Relaxed structures from a DFT study of CH3CHC(CH)CHCHCH adsorbed on Si-terminated CoSi2(111)

They can include metastable forms and reference structures, such as a clean host or a free molecule. Learned potentials proposed many of the starting structures, and made any amorphous part.

A slab (C7Co36H8Si72), relaxed in rev-vdW-DF2 with the first 54 atoms held:
123
Lattice="11.3475 0 0 -5.6737 9.8272 0 0 0 27.5" pbc="T T F"
Si 0 2.184 6
Si 3.783 2.184 6
Si 7.565 2.184 6
Si -1.891 5.46 6
Si 1.891 5.46 6
Si 5.674 5.46 6
Si -3.782 8.735 6
Si 0 8.735 6
Si 3.783 8.735 6
Co 1.891 1.092 6.772
Co 5.674 1.092 6.772
Co 9.456 1.092 6.772
Co 0 4.368 6.772
Co 3.783 4.368 6.772
Co 7.565 4.368 6.772
Co -1.891 7.643 6.772
Co 1.891 7.643 6.772
Co 5.674 7.643 6.772
Si 0 0 7.544
Si 3.783 0 7.544
Si 7.565 0 7.544
Si -1.891 3.276 7.544
Si 1.891 3.276 7.544
Si 5.674 3.276 7.544
Si -3.783 6.552 7.544
Si 0 6.552 7.544
Si 3.783 6.552 7.544
Si 1.891 1.092 9.088
Si 5.674 1.092 9.088
Si 9.456 1.092 9.088
Si 0 4.368 9.088
Si 3.783 4.368 9.088
Si 7.565 4.368 9.088
Si -1.891 7.643 9.088
Si 1.891 7.643 9.088
Si 5.674 7.643 9.088
Co 0 0 9.861
Co 3.783 0 9.861
Co 7.565 0 9.861
Co -1.891 3.276 9.861
Co 1.891 3.276 9.861
Co 5.674 3.276 9.861
Co -3.783 6.552 9.861
Co 0 6.552 9.861
Co 3.783 6.552 9.861
Si 0 2.184 10.633
Si 3.783 2.184 10.633
Si 7.565 2.184 10.633
Si -1.891 5.46 10.633
Si 1.891 5.46 10.633
Si 5.674 5.46 10.633
Si -3.782 8.735 10.633
Si 0 8.735 10.633
Si 3.783 8.735 10.633
Si -1.874 3.272 12.186
Si 1.929 3.264 12.184
Si 5.703 3.267 12.19
Si -3.764 6.544 12.185
Si 0.023 6.546 12.193
Si 3.81 6.54 12.185
Si -5.647 9.804 12.193
Si -1.868 9.798 12.186
Si 1.923 9.797 12.196
Co 0.022 2.187 12.913
Co 3.819 2.164 12.931
Co 7.587 2.158 12.924
Co -1.876 5.459 12.942
Co 1.919 5.451 12.94
Co 5.689 5.455 12.956
Co -3.764 8.711 12.965
Co 0.028 8.722 12.951
Co 3.81 8.71 12.964
Si 1.912 1.077 13.662
Si 5.689 1.072 13.717
Si 9.479 1.079 13.682
Si 3.796 4.348 13.692
Si 0.011 4.367 13.692
Si 7.578 4.354 13.673
Si -1.867 7.641 13.742
Si 1.907 7.63 13.731
Si 5.697 7.629 13.764
Si 0.017 2.217 15.206
Si 7.571 2.152 15.231
Si 1.888 5.435 15.235
Si 3.815 2.165 15.256
Si -1.885 5.463 15.251
Si 5.642 5.454 15.256
Si -3.734 8.709 15.282
Si 0.017 8.713 15.288
Si 3.809 8.695 15.279
Co 1.913 1.094 15.927
Co 5.685 1.061 16.028
Co 9.477 1.088 15.972
Co 7.563 4.332 15.953
Co -0.009 4.367 16.008
Co 3.772 4.357 15.992
Co -1.839 7.647 16.082
Co 1.949 7.618 16.05
Co 5.714 7.642 16.136
Si 0.038 0.074 16.553
Si 1.885 3.256 16.647
Si 5.679 3.259 16.643
Si 7.596 0.002 16.677
Si 9.451 3.257 16.652
Si 7.582 6.442 16.674
Si 0.059 6.534 16.651
Si 3.781 0.049 16.871
Si 3.737 6.462 16.877
C 5.211 6.912 17.957
C -2.82 7.277 17.989
C 5.537 8.27 18.281
H 5.798 6.087 18.387
H 4.647 8.9 18.452
H -2.115 6.686 18.59
C -3.265 8.521 18.639
C -4.583 8.875 18.829
C -2.178 9.534 18.81
H -1.232 9.034 19.089
H 0.912 0.009 19.32
H 2.419 1.549 19.278
C 3.251 0.94 19.663
H 4.146 1.58 19.671
H 3.02 0.663 20.705

A slab (C7Co36H8Si72), relaxed in rev-vdW-DF2 with the first 54 atoms held:
123
Lattice="11.3475 0 0 -5.6737 9.8272 0 0 0 27.5" pbc="T T F"
Si 0 2.184 6
Si 3.783 2.184 6
Si 7.565 2.184 6
Si -1.891 5.46 6
Si 1.891 5.46 6
Si 5.674 5.46 6
Si -3.782 8.735 6
Si 0 8.735 6
Si 3.783 8.735 6
Co 1.891 1.092 6.772
Co 5.674 1.092 6.772
Co 9.456 1.092 6.772
Co 0 4.368 6.772
Co 3.783 4.368 6.772
Co 7.565 4.368 6.772
Co -1.891 7.643 6.772
Co 1.891 7.643 6.772
Co 5.674 7.643 6.772
Si 0 0 7.544
Si 3.783 0 7.544
Si 7.565 0 7.544
Si -1.891 3.276 7.544
Si 1.891 3.276 7.544
Si 5.674 3.276 7.544
Si -3.783 6.552 7.544
Si 0 6.552 7.544
Si 3.783 6.552 7.544
Si 1.891 1.092 9.088
Si 5.674 1.092 9.088
Si 9.456 1.092 9.088
Si 0 4.368 9.088
Si 3.783 4.368 9.088
Si 7.565 4.368 9.088
Si -1.891 7.643 9.088
Si 1.891 7.643 9.088
Si 5.674 7.643 9.088
Co 0 0 9.861
Co 3.783 0 9.861
Co 7.565 0 9.861
Co -1.891 3.276 9.861
Co 1.891 3.276 9.861
Co 5.674 3.276 9.861
Co -3.783 6.552 9.861
Co 0 6.552 9.861
Co 3.783 6.552 9.861
Si 0 2.184 10.633
Si 3.783 2.184 10.633
Si 7.565 2.184 10.633
Si -1.891 5.46 10.633
Si 1.891 5.46 10.633
Si 5.674 5.46 10.633
Si -3.782 8.735 10.633
Si 0 8.735 10.633
Si 3.783 8.735 10.633
Si 0.026 0.002 12.187
Si -1.856 3.259 12.196
Si 1.907 3.265 12.186
Si 5.694 3.264 12.184
Si -3.733 6.527 12.193
Si 0.033 6.527 12.186
Si 3.8 6.529 12.195
Si -1.869 9.806 12.187
Si 1.926 9.802 12.185
Co 3.799 2.168 12.926
Co 7.578 2.166 12.915
Co 5.713 5.453 12.926
Co -3.766 8.714 12.919
Co 0.034 8.715 12.931
Co 3.811 8.715 12.943
Co 0.025 2.19 12.979
Co -1.843 5.433 12.967
Co 1.901 5.443 12.987
Si 1.906 1.071 13.713
Si 5.688 1.084 13.683
Si 9.477 1.081 13.679
Si 3.81 4.359 13.667
Si 7.594 4.354 13.693
Si -1.875 7.637 13.681
Si 1.913 7.636 13.716
Si 5.695 7.64 13.71
Si 0.029 4.35 13.81
Si 3.801 2.169 15.218
Si 7.569 2.165 15.211
Si 5.71 5.472 15.233
Si -3.779 8.729 15.243
Si 0.027 8.752 15.218
Si 0.055 2.165 15.307
Si -1.817 5.451 15.281
Si 1.877 5.475 15.308
Si 3.795 8.713 15.27
Co 3.823 4.378 15.945
Co 1.927 1.018 16.037
Co 5.688 1.103 15.999
Co 9.476 1.066 15.952
Co 7.592 4.367 15.99
Co -1.869 7.638 15.964
Co 1.878 7.637 16.037
Co 5.693 7.655 16.023
Co 0.037 4.326 16.238
Si 9.382 3.191 16.615
Si 5.701 3.286 16.644
Si -1.832 9.787 16.604
Si 7.578 0.014 16.658
Si 2.041 3.264 16.692
Si -3.768 6.547 16.651
Si 3.806 6.548 16.655
Si -0.016 6.683 16.857
Si 5.647 9.815 16.876
C 1.984 1.915 17.94
C -0.405 5.292 18.02
H -1.461 5.217 18.322
C 0.475 4.239 18.372
H 2.887 1.644 18.503
H 1.518 4.521 18.586
C 0.705 1.793 18.67
C 0.157 0.414 18.811
C -0.005 2.944 18.892
H -4.711 9.544 19.11
H 9.42 0.832 19.292
H -0.991 2.921 19.369
H 4.251 8.991 19.614
C 10.256 0.213 19.653
H 10.445 0.472 20.708

A slab (C7Co36H8Si72), relaxed in rev-vdW-DF2 with the first 54 atoms held:
123
Lattice="11.3475 0 0 -5.6737 9.8272 0 0 0 27.5" pbc="T T F"
Si 0 2.184 6
Si 3.783 2.184 6
Si 7.565 2.184 6
Si -1.891 5.46 6
Si 1.891 5.46 6
Si 5.674 5.46 6
Si -3.782 8.735 6
Si 0 8.735 6
Si 3.783 8.735 6
Co 1.891 1.092 6.772
Co 5.674 1.092 6.772
Co 9.456 1.092 6.772
Co 0 4.368 6.772
Co 3.783 4.368 6.772
Co 7.565 4.368 6.772
Co -1.891 7.643 6.772
Co 1.891 7.643 6.772
Co 5.674 7.643 6.772
Si 0 0 7.544
Si 3.783 0 7.544
Si 7.565 0 7.544
Si -1.891 3.276 7.544
Si 1.891 3.276 7.544
Si 5.674 3.276 7.544
Si -3.783 6.552 7.544
Si 0 6.552 7.544
Si 3.783 6.552 7.544
Si 1.891 1.092 9.088
Si 5.674 1.092 9.088
Si 9.456 1.092 9.088
Si 0 4.368 9.088
Si 3.783 4.368 9.088
Si 7.565 4.368 9.088
Si -1.891 7.643 9.088
Si 1.891 7.643 9.088
Si 5.674 7.643 9.088
Co 0 0 9.861
Co 3.783 0 9.861
Co 7.565 0 9.861
Co -1.891 3.276 9.861
Co 1.891 3.276 9.861
Co 5.674 3.276 9.861
Co -3.783 6.552 9.861
Co 0 6.552 9.861
Co 3.783 6.552 9.861
Si 0 2.184 10.633
Si 3.783 2.184 10.633
Si 7.565 2.184 10.633
Si -1.891 5.46 10.633
Si 1.891 5.46 10.633
Si 5.674 5.46 10.633
Si -3.782 8.735 10.633
Si 0 8.735 10.633
Si 3.783 8.735 10.633
Si -1.867 3.285 12.184
Si 1.923 3.26 12.186
Si 5.7 3.258 12.18
Si -3.752 6.53 12.184
Si 0.026 6.54 12.196
Si 3.808 6.516 12.183
Si -5.642 9.809 12.184
Si -1.863 9.81 12.188
Si 1.894 9.826 12.191
Co 0.033 2.173 12.937
Co 3.81 2.166 12.943
Co 1.917 5.438 12.939
Co 5.696 5.43 12.947
Co 3.787 8.708 12.904
Co 7.582 2.187 12.963
Co -1.859 5.471 12.974
Co -3.749 8.72 12.951
Co 0.01 8.725 12.959
Si 9.471 1.077 13.621
Si 5.684 7.625 13.636
Si 1.916 1.081 13.708
Si 5.697 1.088 13.732
Si 3.796 4.345 13.714
Si 0.011 4.357 13.718
Si 7.593 4.372 13.732
Si 1.892 7.619 13.701
Si -1.872 7.64 13.78
Si 0.035 2.163 15.249
Si 3.784 2.168 15.241
Si 5.655 5.401 15.243
Si -3.763 8.726 15.244
Si 3.756 8.689 15.198
Si 7.588 2.248 15.289
Si 1.916 5.415 15.251
Si -1.867 5.482 15.301
Si -0.003 8.746 15.276
Co 9.47 1.029 15.867
Co 5.63 7.627 15.898
Co 1.911 1.066 16.029
Co 5.713 1.144 16.047
Co -0.002 4.346 16.027
Co 3.817 4.312 16.037
Co 1.88 7.611 16.012
Co 7.614 4.464 16.061
Co -1.849 7.678 16.177
Si 7.474 6.629 16.606
Si 1.909 9.801 16.611
Si 5.656 9.8 16.593
Si 3.839 0.072 16.687
Si 9.504 3.157 16.701
Si 1.889 3.268 16.703
Si 0.048 6.508 16.702
Si 3.776 6.527 16.653
Si 5.716 3.28 16.912
C 6.863 4.35 17.995
C -3.061 7.309 18.085
H 8.098 2.043 18.395
H 6.322 5.237 18.362
H -3.332 8.336 18.356
C 8.843 2.846 18.516
C 8.151 4.161 18.605
C -2.47 6.552 19.141
H 10.246 1.441 19.332
C -2.489 5.19 19.328
C 9.895 2.462 19.544
H -0.573 3.122 19.518
H -1.915 7.125 19.896
H -1.827 4.817 20.113
H 9.481 2.472 20.566

A slab (C7Co36H8Si72), relaxed in rev-vdW-DF2 with the first 54 atoms held:
123
Lattice="11.3475 0 0 -5.6737 9.8272 0 0 0 27.5" pbc="T T F"
Si 0 2.184 6
Si 3.783 2.184 6
Si 7.565 2.184 6
Si -1.891 5.46 6
Si 1.891 5.46 6
Si 5.674 5.46 6
Si -3.782 8.735 6
Si 0 8.735 6
Si 3.783 8.735 6
Co 1.891 1.092 6.772
Co 5.674 1.092 6.772
Co 9.456 1.092 6.772
Co 0 4.368 6.772
Co 3.783 4.368 6.772
Co 7.565 4.368 6.772
Co -1.891 7.643 6.772
Co 1.891 7.643 6.772
Co 5.674 7.643 6.772
Si 0 0 7.544
Si 3.783 0 7.544
Si 7.565 0 7.544
Si -1.891 3.276 7.544
Si 1.891 3.276 7.544
Si 5.674 3.276 7.544
Si -3.783 6.552 7.544
Si 0 6.552 7.544
Si 3.783 6.552 7.544
Si 1.891 1.092 9.088
Si 5.674 1.092 9.088
Si 9.456 1.092 9.088
Si 0 4.368 9.088
Si 3.783 4.368 9.088
Si 7.565 4.368 9.088
Si -1.891 7.643 9.088
Si 1.891 7.643 9.088
Si 5.674 7.643 9.088
Co 0 0 9.861
Co 3.783 0 9.861
Co 7.565 0 9.861
Co -1.891 3.276 9.861
Co 1.891 3.276 9.861
Co 5.674 3.276 9.861
Co -3.783 6.552 9.861
Co 0 6.552 9.861
Co 3.783 6.552 9.861
Si 0 2.184 10.633
Si 3.783 2.184 10.633
Si 7.565 2.184 10.633
Si -1.891 5.46 10.633
Si 1.891 5.46 10.633
Si 5.674 5.46 10.633
Si -3.782 8.735 10.633
Si 0 8.735 10.633
Si 3.783 8.735 10.633
Si -1.864 3.248 12.183
Si 1.924 3.255 12.186
Si 5.697 3.282 12.194
Si -3.757 6.544 12.195
Si 0.03 6.543 12.184
Si 3.811 6.545 12.183
Si -5.647 9.798 12.187
Si -1.88 9.803 12.185
Si 1.929 9.803 12.195
Co 0.028 2.16 12.93
Co 3.816 2.164 12.92
Co 7.577 2.173 12.927
Co -1.859 5.432 12.915
Co 1.915 5.452 12.931
Co 0.026 8.725 12.943
Co 5.695 5.474 12.962
Co -3.776 8.712 12.979
Co 3.816 8.709 12.989
Si 1.922 1.078 13.719
Si 5.684 1.074 13.71
Si 9.469 1.082 13.669
Si 0.019 4.347 13.686
Si 3.8 4.349 13.681
Si 7.579 4.362 13.691
Si -1.874 7.627 13.675
Si 1.906 7.628 13.715
Si 5.695 7.643 13.81
Si 0.022 2.174 15.223
Si 3.804 2.154 15.243
Si 7.552 2.172 15.236
Si -1.858 5.432 15.207
Si 1.878 5.442 15.219
Si 5.664 5.494 15.278
Si 0.033 8.721 15.27
Si 3.795 8.682 15.308
Si -3.77 8.763 15.31
Co 9.444 1.089 15.945
Co -1.86 7.637 15.947
Co 1.951 1.134 16.046
Co 5.669 1.069 16.022
Co 0 4.343 16.003
Co 3.793 4.358 15.962
Co 7.567 4.357 15.987
Co 1.923 7.604 16.035
Co 5.711 7.669 16.236
Si 1.913 3.324 16.609
Si 5.68 3.267 16.645
Si 9.447 3.272 16.649
Si -3.662 6.501 16.601
Si -0.049 0.11 16.694
Si -0.004 6.53 16.661
Si 1.896 9.824 16.657
Si 3.694 6.442 16.853
Si -1.853 9.779 16.879
C 1.139 0.747 17.948
C 5.093 6.803 18.015
H 5.687 5.927 18.317
C 5.562 8.094 18.366
H 0.905 1.663 18.505
H 4.795 8.852 18.588
C -3.783 9.522 18.666
C -2.309 9.707 18.812
C -4.421 8.328 18.873
H 3.396 2.058 19.032
H -3.887 7.48 19.319
H -1.833 8.818 19.258
C 3.802 1.16 19.525
H 4.898 1.251 19.529
H 3.447 1.158 20.569

A slab (C7Co36H8Si72), relaxed in rev-vdW-DF2 with the first 54 atoms held:
123
Lattice="11.3475 0 0 -5.6737 9.8272 0 0 0 27.5" pbc="T T F"
Si 0 2.184 6
Si 3.783 2.184 6
Si 7.565 2.184 6
Si -1.891 5.46 6
Si 1.891 5.46 6
Si 5.674 5.46 6
Si -3.782 8.735 6
Si 0 8.735 6
Si 3.783 8.735 6
Co 1.891 1.092 6.772
Co 5.674 1.092 6.772
Co 9.456 1.092 6.772
Co 0 4.368 6.772
Co 3.783 4.368 6.772
Co 7.565 4.368 6.772
Co -1.891 7.643 6.772
Co 1.891 7.643 6.772
Co 5.674 7.643 6.772
Si 0 0 7.544
Si 3.783 0 7.544
Si 7.565 0 7.544
Si -1.891 3.276 7.544
Si 1.891 3.276 7.544
Si 5.674 3.276 7.544
Si -3.783 6.552 7.544
Si 0 6.552 7.544
Si 3.783 6.552 7.544
Si 1.891 1.092 9.088
Si 5.674 1.092 9.088
Si 9.456 1.092 9.088
Si 0 4.368 9.088
Si 3.783 4.368 9.088
Si 7.565 4.368 9.088
Si -1.891 7.643 9.088
Si 1.891 7.643 9.088
Si 5.674 7.643 9.088
Co 0 0 9.861
Co 3.783 0 9.861
Co 7.565 0 9.861
Co -1.891 3.276 9.861
Co 1.891 3.276 9.861
Co 5.674 3.276 9.861
Co -3.783 6.552 9.861
Co 0 6.552 9.861
Co 3.783 6.552 9.861
Si 0 2.184 10.633
Si 3.783 2.184 10.633
Si 7.565 2.184 10.633
Si -1.891 5.46 10.633
Si 1.891 5.46 10.633
Si 5.674 5.46 10.633
Si -3.782 8.735 10.633
Si 0 8.735 10.633
Si 3.783 8.735 10.633
Si -1.881 3.263 12.186
Si 1.924 3.264 12.193
Si 5.688 3.263 12.185
Si -3.761 6.531 12.19
Si 0.041 6.539 12.196
Si 3.805 6.533 12.185
Si -5.645 9.8 12.184
Si -1.855 9.821 12.186
Si 1.907 9.81 12.193
Co 0.006 2.164 12.913
Co 7.57 2.17 12.943
Co -1.86 5.454 12.923
Co -3.748 8.714 12.933
Co 3.804 8.716 12.939
Co 3.811 2.179 12.966
Co 1.927 5.448 12.963
Co 5.684 5.449 12.956
Co 0.025 8.718 12.951
Si 1.913 1.082 13.661
Si 5.686 1.072 13.745
Si 9.46 1.083 13.691
Si 0.021 4.356 13.679
Si 7.582 4.364 13.673
Si -1.867 7.64 13.717
Si 1.91 7.637 13.728
Si 5.697 7.641 13.693
Si 3.807 4.354 13.763
Si -0.024 2.153 15.205
Si -1.863 5.473 15.23
Si 3.803 8.751 15.234
Si 3.829 2.152 15.284
Si 7.561 2.177 15.252
Si 1.941 5.458 15.278
Si 5.663 5.49 15.256
Si -3.751 8.718 15.258
Si 0.027 8.732 15.288
Co 1.896 1.075 15.926
Co 9.45 1.101 16.007
Co 0.012 4.354 15.968
Co 7.594 4.388 15.953
Co 1.944 7.606 16.046
Co -1.858 7.651 16.028
Co 5.677 7.658 15.993
Co 5.693 1.043 16.088
Co 3.805 4.332 16.136
Si 1.844 3.211 16.542
Si 0.012 0.015 16.649
Si -3.766 6.556 16.643
Si 1.935 9.785 16.648
Si -1.879 3.29 16.65
Si 5.778 3.316 16.68
Si 0.014 6.524 16.672
Si 3.836 6.636 16.876
Si -1.948 9.803 16.881
C 5.54 2.079 17.999
C 4.181 5.133 17.955
C 3.169 4.168 18.273
H 2.176 4.62 18.446
H 5.187 5.038 18.391
C 4.237 1.841 18.64
H 6.412 1.771 18.591
C 3.86 0.402 18.818
C 3.265 2.802 18.814
H 0.168 9.315 19.017
H 2.857 0.302 19.265
H 2.335 2.459 19.283
C -0.809 9.325 19.526
H -1.175 8.289 19.553
H -0.649 9.665 20.563
